Relaxed structures from a DFT study of these cases:
- an O vacancy with added N near the interface of amorphous Al2O3 on amorphous InGaZnO4
- an O vacancy near the interface of amorphous Al2O3 on amorphous InGaZnO4

They can include metastable forms and reference structures, such as a clean host or a free molecule. Learned potentials proposed many of the starting structures, and made any amorphous part.

A periodic cell (Al52Ga20In20NO157Zn20, charge -1), relaxed in r2SCAN:
270
Lattice="11 0 0 0 11 0 0 0 25.6374" pbc="T T T"
Ga 8.311 3.754 0.324
O 7.608 9.496 0.252
O 0.309 9.94 0.258
In 2.585 3.968 0.491
Zn 6.924 0.26 0.66
Zn 3.588 0.551 0.706
O 5.745 7.186 0.664
Ga 5.714 5.305 1.099
O 8.992 5.332 1.088
In 3.613 7.526 1.081
O 1.425 7.731 1.131
In 9.446 9.11 1.096
O 5.885 3.247 1.194
In 10.973 6.158 1.168
O 3.858 5.402 1.315
O 3.105 2.228 1.626
O 9.086 2.666 1.625
O 3.388 9.793 1.57
Zn 10.985 2.904 1.657
O 0.426 0.987 1.767
Zn 1.516 9.651 1.849
O 0.941 4.478 2.17
O 5.779 0.299 2.277
O 9.685 7.526 2.544
Ga 5.846 2.103 2.58
O 8.862 10.562 2.566
O 6.428 5.552 2.884
Zn 8.48 5.785 2.958
O 4.371 7.705 3.084
Ga 10.437 0.305 3.152
Ga 2.885 2.022 3.42
In 4.376 9.888 3.449
Zn 8.88 2.832 3.54
O 0.458 9.711 3.499
O 1.126 6.718 3.681
O 7.193 2.019 3.837
O 4.634 2.672 3.886
Zn 5.035 4.683 4.012
Ga 1.369 4.868 3.952
Ga 10.794 7.957 3.971
O 2.958 0.335 4.084
O 1.661 2.988 4.338
O 9.344 4.529 4.258
Zn 2.948 7.112 4.271
In 6.101 7.329 4.305
In 7.529 10.92 4.281
O 6.145 9.396 4.401
O 10.112 1.451 4.539
O 3.233 5.173 4.546
Zn 1.692 10.163 5.003
O 7.974 6.896 5.053
O 3.055 8.825 5.122
Ga 5.706 2.373 5.527
O 6.197 4.173 5.55
Zn 0.089 2.903 5.621
O 8.859 10.114 5.699
O 0.83 4.869 5.84
O 10.703 8.079 5.761
O 6.586 0.86 5.993
In 8.292 4.966 5.983
O 5.09 6.789 6.102
In 2.765 3.997 6.326
O 4.092 2.276 6.539
Zn 0.311 6.482 6.725
In 8.736 8.224 6.684
O 0.941 10.693 6.705
In 9.887 0.512 6.827
In 3.934 8.259 6.948
O 9.67 2.636 7.045
Zn 2.71 0.876 7.079
O 1.45 2.505 7.133
O 4.167 10.358 7.326
Zn 5.633 5.36 7.381
O 9.447 6.228 7.393
O 1.811 7.592 7.568
In 6.366 10.8 7.744
O 7.415 4.443 7.818
O 7.007 8.769 7.818
Ga 0.855 9.193 7.82
O 3.953 4.476 7.973
O 8.387 0.394 8.354
O 10.142 8.879 8.438
In 8.024 2.561 8.535
Ga 4.334 2.693 8.507
O 6.006 1.888 8.587
In 0.223 3.052 8.761
Zn 8.55 5.498 9.037
O 3.264 1.153 9.068
O 4.18 8.287 9.065
O 10.899 0.987 9.155
Ga 3.83 10.18 9.221
O 5.875 6.072 9.266
O 1.92 9.711 9.311
Zn 2.228 7.537 9.558
O 9.451 3.806 9.657
In 6.282 8.106 9.674
O 5.611 10.424 9.864
Zn 1.554 0.512 9.986
O 1.664 3.846 10.008
Ga 9.968 7.884 10.027
O 8.296 7.042 10.207
In 9.352 0.175 10.317
O 4.499 3.375 10.348
O 0.453 6.877 10.344
Ga 4.668 5.242 10.351
Zn 5.967 1.364 10.521
O 7.889 1.712 10.616
O 3.155 6.338 10.745
Ga 2.86 2.943 11.193
O 9.711 9.324 11.191
O 2.104 1.334 11.604
In 1.191 5.275 11.594
In 9.132 2.957 11.731
O 3.325 9.32 11.772
O 5.829 8.454 11.882
O 5.392 5.898 12.013
Zn 7.476 6.319 11.988
Ga 4.163 7.469 11.953
O 10.104 0.961 12.189
O 5.118 1.246 12.22
O 10.978 3.566 12.283
Zn 4.94 10.329 12.256
O 2.832 4.161 12.546
O 8.149 4.622 12.466
Ga 0.803 1.214 12.899
Ga 9.731 8.921 12.989
O 8.205 7.823 13.18
Ga 2.206 9.074 13.248
O 3.114 7.303 13.432
O 0.456 8.231 13.369
Zn 4.342 4.866 13.465
Ga 5.935 2.036 13.622
O 0.525 5.541 13.591
Ga 6.557 8.444 13.732
O 7.817 2.129 13.76
O 1.431 10.713 13.813
O 5.907 3.821 13.942
O 6.131 10.225 13.982
Al 0.022 3.925 14.081
Al 7.729 4.108 14.106
O 0.759 2.308 14.348
O 9.541 10.005 14.457
Al 0.578 6.916 14.585
O 9.389 3.765 14.868
In 9.131 1.037 15.04
O 5.538 7.532 14.956
O 3.041 9.216 15.039
O 7.43 5.616 15.078
Al 3.6 7.484 15.244
O 5.257 1.532 15.32
O 4.071 5.653 15.341
O 10.121 7.191 15.519
Al 1.871 10.424 15.546
Al 6.024 10.987 15.571
O 1.907 6.743 15.684
O 3.016 3.358 15.796
Al 5.787 5.889 15.88
Al 9.892 8.953 15.854
O 0.641 4.211 15.986
Al 1.373 2.463 16.068
Al 2.415 5.028 16.051
Al 8.518 6.544 16.181
O 2.205 0.931 16.301
N 7.725 0.096 16.395
Al 4.575 2.823 16.419
O 8.29 8.346 16.412
O 0.442 9.652 16.373
O 10.498 1.862 16.569
Al 9.808 3.596 16.683
O 5.692 4.181 16.787
O 5.496 9.803 16.774
O 8.028 2.839 17.208
O 8.99 5.152 17.218
O 3.893 7.61 17.242
Al 7.216 9.463 17.181
O 6.82 6.357 17.378
Al 7.258 4.41 17.611
O 2.46 5.194 17.828
Al 4.216 9.225 17.813
O 2.755 10.122 17.771
Al 7.852 1.22 17.86
O 4.285 1.933 17.922
O 1.544 2.571 18.043
Al 2.628 1.007 18.134
Al 0.973 9.584 18.102
Al 2.697 6.857 18.312
O 10.338 3.528 18.514
Al 10.88 1.796 18.631
O 1.338 7.929 18.552
Al 1.15 4.286 18.686
O 10.21 9.149 18.719
O 0.873 0.223 18.832
O 6.467 0.567 18.771
O 9.293 0.88 18.845
O 7.017 8.789 18.782
O 0.135 5.742 19.01
Al 7.239 6.991 19.026
Al 9.438 5.043 19.236
O 8.947 6.845 19.319
Al 10.69 7.459 19.322
O 7.521 4.637 19.358
Al 5.065 1.543 19.507
O 4.627 9.317 19.629
Al 9.469 10.373 19.756
O 3.323 0.877 19.908
O 3.471 6.75 19.922
Al 6.389 10.065 19.961
O 6.017 6.473 20.23
O 1.94 4.223 20.353
O 0.476 1.943 20.452
O 5.952 2.822 20.482
Al 1 0.23 20.726
Al 6.226 4.674 20.724
Al 4.867 7.774 20.733
O 8.001 10.359 20.677
O 2.061 9.755 20.855
O 5.515 0.382 20.97
O 9.772 4.72 20.978
Al 2.973 5.493 21.043
Al 3.747 10.449 20.971
O 0.084 7.507 21.059
O 10.471 10.427 21.152
Al 1.34 3.001 21.497
O 6.248 8.808 21.495
O 4.427 4.647 21.627
Al 6.597 1.694 21.835
Al 0.065 5.791 21.818
Al 1.657 8.187 21.787
O 3.65 8.275 21.999
O 1.847 6.303 22.137
Al 7.621 9.651 22.238
O 8.264 2.361 22.264
O 7.203 4.904 22.287
Al 8.865 4.198 22.402
O 2.754 2.488 22.51
O 1.048 0.519 22.551
O 0.487 3.995 22.648
O 3.857 10.914 22.799
Al 4.188 3.438 22.911
Al 10.651 10.286 22.915
O 6.998 0.138 23.086
O 5.639 2.452 23.146
O 9.828 5.948 23.134
O 9.098 9.103 23.052
Al 2.508 0.9 23.34
O 0.802 8.893 23.302
O 5.058 6.474 23.601
Al 4.176 7.941 23.634
Al 6.604 5.781 23.714
Al 9.317 7.475 23.792
Al 5.348 10.849 23.762
Al 8.707 1.729 23.881
O 10.024 0.562 24.21
O 9.325 3.552 24.205
O 7.611 7.183 24.206
Al 0.108 3.969 24.334
O 5.395 9.143 24.275
O 4.085 3.535 24.685
O 2.86 8.061 24.765
O 2.171 0.578 24.998
Al 5.73 2.688 25.028
Al 1.078 8.417 25.031
O 6.71 4.617 25.093
O 5.195 0.856 25.22
O 7.517 1.972 25.197
O 1.016 5.18 25.212
Al 6.595 8.235 25.225
O 10.296 7.689 25.259
O 0.59 2.611 25.361
Al 0.468 0.777 25.534

A periodic cell (Al52Ga20In20NO157Zn20, charge +1), relaxed in r2SCAN:
270
Lattice="11 0 0 0 11 0 0 0 25.6374" pbc="T T T"
O 7.603 9.492 0.222
Ga 8.335 3.761 0.32
O 0.308 9.925 0.251
In 2.607 3.95 0.504
Zn 6.985 0.262 0.703
Zn 3.584 0.538 0.679
O 5.737 7.197 0.683
Ga 5.722 5.305 1.088
O 9.004 5.335 1.107
In 3.607 7.516 1.09
In 9.437 9.101 1.052
O 5.869 3.227 1.187
In 10.981 6.15 1.179
O 1.42 7.727 1.151
O 3.868 5.386 1.34
O 9.117 2.664 1.61
Zn 0.019 2.898 1.644
O 3.367 9.82 1.612
O 3.112 2.197 1.651
O 0.44 0.975 1.751
Zn 1.489 9.654 1.851
O 0.963 4.473 2.189
O 5.841 0.29 2.368
O 9.653 7.559 2.536
O 8.799 10.623 2.452
Ga 5.804 2.124 2.588
O 6.407 5.555 2.881
Zn 8.459 5.838 2.951
Ga 10.373 0.32 3.08
O 4.303 7.699 3.109
Ga 2.842 2.019 3.441
Zn 8.857 2.893 3.498
O 0.403 9.741 3.495
In 4.282 9.886 3.507
O 1.04 6.711 3.722
O 7.171 2.104 3.834
O 4.591 2.688 3.906
Zn 4.975 4.705 3.958
Ga 1.349 4.869 3.981
Ga 10.737 7.997 3.972
In 7.37 10.932 4.122
O 2.924 0.369 4.195
O 9.36 4.561 4.258
Zn 2.859 7.127 4.261
In 6.027 7.327 4.313
O 1.645 3.006 4.378
O 10.119 1.484 4.486
O 6.027 9.394 4.491
O 3.207 5.199 4.598
O 7.933 6.915 4.984
Zn 1.597 10.194 5.029
O 2.945 8.831 5.134
Ga 5.686 2.441 5.514
O 6.14 4.246 5.541
O 8.768 10.08 5.459
Zn 0.116 2.968 5.649
O 10.666 8.155 5.776
O 6.544 0.907 5.938
O 0.851 4.902 5.909
In 8.242 5.001 5.93
O 5.062 6.817 6.16
In 2.789 4.066 6.415
In 9.768 0.561 6.463
O 4.127 2.361 6.645
In 8.666 8.259 6.579
Zn 0.268 6.531 6.708
O 0.826 10.759 6.729
In 3.84 8.269 6.94
O 9.706 2.646 7.024
Zn 2.711 0.912 7.084
O 1.493 2.54 7.194
O 9.387 6.296 7.332
O 4.117 10.371 7.319
Zn 5.64 5.389 7.397
O 1.717 7.656 7.599
In 6.292 10.804 7.635
O 7.002 8.809 7.745
O 7.395 4.453 7.782
Ga 0.767 9.262 7.844
O 8.367 0.436 8.081
O 3.971 4.528 8.138
In 8.021 2.562 8.458
O 10.055 9.023 8.541
Ga 4.337 2.643 8.616
O 6.026 1.864 8.7
In 0.192 3.057 8.761
Zn 8.537 5.562 8.961
O 4.163 8.283 9.049
O 3.266 1.082 9.113
Ga 3.841 10.167 9.237
O 1.894 9.704 9.346
O 5.875 6.062 9.368
O 10.889 1.125 9.478
O 9.381 3.86 9.594
Zn 2.132 7.606 9.584
In 6.279 8.139 9.595
O 5.69 10.334 9.816
In 9.305 10.912 9.873
Zn 1.566 0.484 10.045
O 1.537 3.921 10.072
Ga 4.409 5.213 10.137
O 8.237 7.093 10.141
Ga 9.901 7.914 10.121
O 4.319 3.344 10.41
O 0.366 6.893 10.354
Zn 6.134 1.172 10.574
O 8.085 1.532 10.562
O 3.036 6.394 10.743
O 9.765 9.418 11.197
Ga 2.691 3.002 11.264
In 9.032 3.08 11.587
In 1.057 5.348 11.633
Zn 7.041 6.126 11.61
O 2.024 1.351 11.669
O 3.538 9.279 11.818
O 5.14 5.64 11.923
Ga 4.244 7.366 11.951
O 6.103 8.025 11.976
O 5.257 1.268 12.26
O 10.834 3.54 12.353
O 8.119 4.785 12.37
Zn 4.84 10.437 12.555
O 2.602 4.159 12.679
Ga 0.986 1.061 13.129
Ga 9.979 9.407 13.07
O 10.25 0.281 13.173
Ga 2.422 9.05 13.361
O 7.938 2.3 13.498
Zn 4.25 4.741 13.454
O 3.28 7.306 13.489
O 0.587 8.459 13.503
O 0.348 5.698 13.615
O 8.606 8.351 13.611
Ga 6.078 2.062 13.664
Ga 6.813 8.422 13.741
O 1.965 10.777 13.932
O 5.947 3.865 14.015
Al 7.796 4.182 14.005
O 6.148 10.133 13.977
Al 0.067 4.004 14.112
O 0.733 2.323 14.396
Al 0.602 7.067 14.664
In 9.454 1.398 14.846
O 9.418 3.749 14.919
O 7.562 5.646 15.03
O 3.285 9.175 15.138
O 5.814 7.568 15.211
O 4.178 5.66 15.332
Al 3.711 7.454 15.319
O 5.474 1.445 15.354
Al 6.232 10.843 15.592
O 2.011 6.75 15.655
Al 2.144 10.399 15.709
O 3.115 3.371 15.768
Al 5.892 5.671 15.793
O 10.304 7.297 15.813
O 9.237 10.459 15.804
O 0.742 4.271 15.939
N 7.992 0.294 16.075
Al 1.429 2.515 16.107
Al 2.491 5.043 16.052
Al 8.733 6.523 16.075
O 2.291 1.008 16.333
O 0.634 9.613 16.346
Al 4.659 2.74 16.375
O 8.215 8.171 16.526
Al 9.881 8.965 16.539
O 10.613 1.963 16.642
O 5.809 4.069 16.724
Al 9.81 3.603 16.777
O 5.599 9.717 16.78
Al 6.523 8.147 16.95
O 8.957 5.166 17.229
O 8.105 2.825 17.314
O 4.007 7.638 17.307
O 6.624 6.317 17.413
Al 7.284 4.358 17.659
O 2.848 10.181 17.677
Al 7.972 1.137 17.775
O 2.531 5.219 17.829
O 4.37 1.944 17.907
Al 4.282 9.283 17.861
O 1.619 2.627 18.077
Al 1.132 9.608 18.059
Al 2.709 1.096 18.155
Al 2.779 6.868 18.355
O 10.207 9.1 18.451
O 6.545 0.521 18.629
Al 10.942 1.807 18.621
O 10.382 3.559 18.558
O 1.432 7.976 18.596
Al 1.213 4.321 18.703
O 6.718 8.464 18.739
O 0.943 0.209 18.819
O 9.382 0.815 18.778
O 0.174 5.771 18.917
Al 7.236 6.775 19.181
Al 9.499 5.078 19.257
Al 10.757 7.444 19.297
O 7.519 4.764 19.372
O 8.987 6.87 19.357
Al 5.192 1.525 19.458
Al 9.525 10.301 19.647
O 4.583 9.355 19.652
Al 6.422 9.96 19.8
O 3.407 0.919 19.88
O 3.501 6.729 19.962
O 0.504 1.922 20.438
O 1.931 4.255 20.382
O 5.99 6.391 20.399
O 6.039 2.814 20.459
O 8.046 10.135 20.5
Al 1.023 0.208 20.714
Al 6.194 4.63 20.826
Al 4.884 7.771 20.76
O 5.63 0.363 20.871
O 2.131 9.783 20.861
Al 3.816 10.507 20.947
O 9.815 4.737 20.976
O 0.157 7.503 21.02
Al 2.998 5.487 21.104
O 10.509 10.337 21.058
Al 1.335 2.998 21.498
O 6.231 8.794 21.479
O 4.423 4.576 21.668
Al 6.642 1.669 21.829
Al 0.1 5.801 21.847
Al 1.717 8.192 21.793
O 3.649 8.228 22.027
Al 7.632 9.616 22.145
O 1.861 6.293 22.186
O 8.309 2.347 22.262
O 7.232 4.857 22.333
Al 8.916 4.201 22.416
O 1.028 0.485 22.529
O 2.731 2.454 22.513
O 0.474 3.978 22.656
O 3.916 10.944 22.76
Al 4.18 3.364 22.936
Al 10.649 10.245 22.87
O 7.031 0.106 23.012
O 9.106 9.085 22.995
O 5.651 2.397 23.14
O 9.832 5.951 23.123
Al 2.504 0.848 23.311
O 0.815 8.878 23.289
O 5.061 6.439 23.645
Al 6.618 5.764 23.734
Al 4.18 7.908 23.656
Al 9.313 7.473 23.783
Al 5.393 10.833 23.755
Al 8.739 1.724 23.885
O 10.038 0.536 24.191
O 9.351 3.547 24.223
O 7.615 7.176 24.211
Al 0.137 3.945 24.349
O 5.391 9.129 24.265
O 4.097 3.476 24.702
O 2.862 8.055 24.785
O 2.181 0.529 24.97
Al 5.748 2.643 25.038
Al 1.079 8.407 25.027
O 6.732 4.615 25.122
O 5.235 0.811 25.244
O 7.537 1.958 25.193
O 1.032 5.16 25.231
O 10.305 7.678 25.243
Al 6.586 8.228 25.218
O 0.627 2.584 25.356
Al 0.477 0.752 25.51

A periodic cell (Al52Ga20In20NO157Zn20, charge +1), relaxed in r2SCAN:
270
Lattice="11 0 0 0 11 0 0 0 25.6374" pbc="T T T"
O 7.587 9.468 0.227
O 0.301 9.903 0.226
Ga 8.31 3.746 0.313
In 2.584 3.942 0.489
O 5.702 7.159 0.624
Zn 6.982 0.249 0.706
Zn 3.581 0.538 0.702
In 9.429 9.085 1.049
Ga 5.701 5.284 1.073
O 8.967 5.329 1.084
In 3.588 7.503 1.09
O 1.407 7.711 1.142
O 5.866 3.233 1.172
In 10.956 6.136 1.187
O 3.847 5.372 1.324
O 3.099 2.207 1.648
O 9.103 2.663 1.608
Zn 0.005 2.886 1.644
O 3.351 9.807 1.602
O 0.42 0.96 1.737
Zn 1.473 9.641 1.843
O 0.936 4.469 2.186
O 5.82 0.291 2.353
O 8.779 10.616 2.432
O 9.635 7.544 2.536
Ga 5.793 2.125 2.574
O 6.396 5.565 2.86
Zn 8.439 5.817 2.94
Ga 10.353 0.309 3.069
O 4.302 7.698 3.094
Ga 2.839 2.037 3.442
Zn 8.851 2.896 3.503
O 0.382 9.732 3.483
In 4.263 9.884 3.5
O 1.034 6.721 3.704
O 7.162 2.1 3.813
O 4.591 2.697 3.889
Zn 4.975 4.711 3.958
Ga 1.332 4.88 3.975
Ga 10.719 7.988 3.976
In 7.359 10.932 4.116
O 2.902 0.373 4.166
O 9.349 4.571 4.253
Zn 2.858 7.128 4.259
In 6.03 7.33 4.298
O 1.628 3.016 4.369
O 10.103 1.482 4.463
O 6.014 9.398 4.477
O 3.197 5.203 4.566
O 7.922 6.916 5.011
Zn 1.58 10.207 5.019
O 2.929 8.842 5.116
O 8.754 10.07 5.45
Ga 5.701 2.448 5.502
O 6.16 4.255 5.519
Zn 0.114 2.976 5.655
O 10.645 8.146 5.777
O 6.574 0.917 5.933
O 0.841 4.927 5.902
In 8.267 5.006 5.955
O 5.045 6.844 6.127
In 9.745 0.572 6.439
In 2.784 4.079 6.39
O 4.129 2.363 6.59
In 8.649 8.261 6.59
Zn 0.267 6.548 6.734
O 0.8 10.778 6.709
In 3.846 8.303 6.921
O 9.703 2.652 7.003
Zn 2.719 0.962 7.063
O 1.48 2.55 7.173
O 4.116 10.419 7.272
Zn 5.631 5.405 7.357
O 9.386 6.323 7.396
O 1.718 7.699 7.611
In 6.319 10.842 7.65
O 7.401 4.449 7.781
O 7.027 8.844 7.809
Ga 0.789 9.313 7.858
O 8.412 0.436 8.097
O 3.982 4.538 8.05
In 8.058 2.566 8.472
O 6.047 1.904 8.643
Ga 4.377 2.735 8.565
O 10.085 9.063 8.586
In 0.237 3.08 8.784
Zn 8.492 5.532 9.013
O 4.152 8.355 9.031
O 3.287 1.193 9.096
Ga 3.829 10.258 9.167
O 5.91 6.133 9.258
O 1.912 9.805 9.321
O 10.908 1.181 9.602
O 9.41 3.821 9.607
Zn 2.233 7.652 9.58
In 6.259 8.168 9.643
O 5.637 10.418 9.798
In 9.339 10.918 9.915
O 1.676 3.948 9.998
Zn 1.619 0.555 10.119
Ga 9.957 7.902 10.084
O 8.298 7.067 10.228
Ga 4.659 5.305 10.301
O 4.497 3.444 10.397
O 0.477 6.976 10.403
Zn 6.094 1.279 10.541
O 8.045 1.481 10.559
O 3.176 6.43 10.753
Ga 2.833 3.058 11.204
O 9.777 9.382 11.245
In 9.22 2.835 11.613
In 1.188 5.391 11.605
O 2.176 1.427 11.713
O 3.288 9.33 11.837
Zn 7.511 6.231 11.947
O 5.832 8.518 11.894
O 5.422 5.943 12.004
Ga 4.183 7.511 11.968
O 5.149 1.247 12.197
O 10.966 3.716 12.158
Zn 4.879 10.36 12.296
O 8.114 4.472 12.354
O 2.784 4.298 12.556
O 10.141 1.173 12.78
Ga 9.787 8.907 13.012
Ga 0.967 1.273 13.078
O 8.268 7.779 13.157
Zn 4.34 4.924 13.421
Ga 2.235 9.084 13.356
O 3.249 7.334 13.524
O 0.497 8.237 13.503
Ga 6.651 8.5 13.649
Ga 5.859 2.034 13.651
O 0.387 5.616 13.725
O 7.712 2.131 13.781
Al 10.992 3.94 13.912
O 1.538 10.755 13.946
O 5.833 3.833 13.996
Al 7.729 3.98 13.999
O 6.105 10.222 13.989
O 1.055 2.6 14.33
O 9.61 9.969 14.45
In 9.274 1.06 14.748
O 9.456 3.719 14.825
Al 0.475 6.968 14.753
O 7.495 5.522 14.928
O 3.085 9.206 15.125
O 5.921 7.691 15.218
Al 3.552 7.495 15.348
O 5.327 1.517 15.398
O 4.182 5.768 15.37
Al 6.042 10.932 15.597
O 1.89 6.734 15.743
O 9.924 7.358 15.743
Al 1.979 10.45 15.69
O 3.114 3.438 15.844
Al 5.916 5.806 15.772
Al 9.867 9.174 15.995
Al 1.453 2.504 16.088
Al 2.458 5.05 16.123
Al 8.605 6.217 16.095
N 7.847 10.99 16.217
O 2.347 1.011 16.312
O 0.697 4.221 16.326
O 10.599 1.785 16.408
Al 4.648 2.845 16.448
O 0.494 9.687 16.413
O 8.13 9.482 16.474
Al 9.931 3.453 16.649
O 5.822 4.248 16.812
O 5.427 9.801 16.782
Al 6.623 8.466 16.889
O 8.008 2.526 17.146
O 7.131 6.702 17.131
O 8.912 4.894 17.172
O 3.972 7.631 17.294
Al 7.341 4.019 17.661
O 2.731 10.143 17.706
Al 7.917 0.937 17.839
O 2.602 5.192 17.884
Al 4.181 9.273 17.89
O 4.363 1.997 17.961
O 1.564 2.518 18.106
Al 1.006 9.548 18.141
Al 2.69 1.044 18.165
Al 2.793 6.841 18.384
O 10.276 3.392 18.522
Al 1.175 4.269 18.557
O 1.418 7.892 18.554
O 10.246 9.036 18.641
O 6.474 0.441 18.698
Al 10.919 1.726 18.735
O 6.773 8.532 18.692
O 9.362 0.719 18.798
O 0.108 5.677 18.806
O 0.897 0.167 18.888
Al 7.278 6.828 19.083
Al 9.48 4.961 19.228
O 7.49 4.673 19.278
O 8.99 6.767 19.3
Al 10.745 7.366 19.265
Al 5.146 1.473 19.504
O 4.573 9.291 19.66
Al 9.514 10.221 19.726
O 3.401 0.829 19.878
Al 6.389 9.932 19.858
O 3.493 6.716 19.992
O 5.994 6.365 20.233
O 1.86 4.244 20.328
O 0.463 1.876 20.509
O 6.042 2.763 20.451
O 8.014 10.129 20.554
Al 0.985 0.159 20.777
Al 6.181 4.6 20.755
Al 4.883 7.714 20.774
O 5.591 0.314 20.93
O 2.074 9.721 20.856
O 9.801 4.669 20.954
O 0.16 7.399 20.99
Al 3.772 10.411 20.989
Al 2.963 5.434 21.069
O 10.462 10.334 21.152
Al 1.323 2.998 21.481
O 6.246 8.718 21.471
O 4.411 4.535 21.599
Al 6.628 1.628 21.841
Al 0.101 5.738 21.844
Al 1.689 8.137 21.793
O 3.647 8.271 22.014
O 1.878 6.255 22.193
Al 7.613 9.582 22.187
O 8.287 2.321 22.263
O 7.208 4.853 22.269
Al 8.883 4.173 22.398
O 2.721 2.439 22.486
O 1.036 0.422 22.583
O 0.485 3.976 22.655
O 3.886 10.918 22.788
Al 4.171 3.354 22.91
Al 10.631 10.211 22.931
O 7.014 0.079 23.04
O 9.083 9.05 23.036
O 5.635 2.384 23.131
O 9.808 5.914 23.098
Al 2.501 0.854 23.336
O 0.782 8.806 23.286
O 5.047 6.428 23.516
Al 4.169 7.898 23.64
Al 6.594 5.743 23.691
Al 9.301 7.428 23.789
Al 5.37 10.82 23.771
Al 8.728 1.71 23.889
O 10.018 0.521 24.211
O 9.333 3.531 24.204
O 7.594 7.141 24.197
Al 0.114 3.941 24.345
O 5.388 9.106 24.252
O 4.075 3.474 24.675
O 2.855 8.024 24.773
O 2.179 0.546 24.996
Al 5.735 2.646 25.023
Al 1.069 8.365 25.026
O 6.7 4.586 25.071
O 5.221 0.811 25.247
O 7.524 1.948 25.192
O 1.005 5.159 25.225
Al 6.583 8.207 25.208
O 0.608 2.58 25.348
O 10.285 7.643 25.25
Al 0.468 0.744 25.512
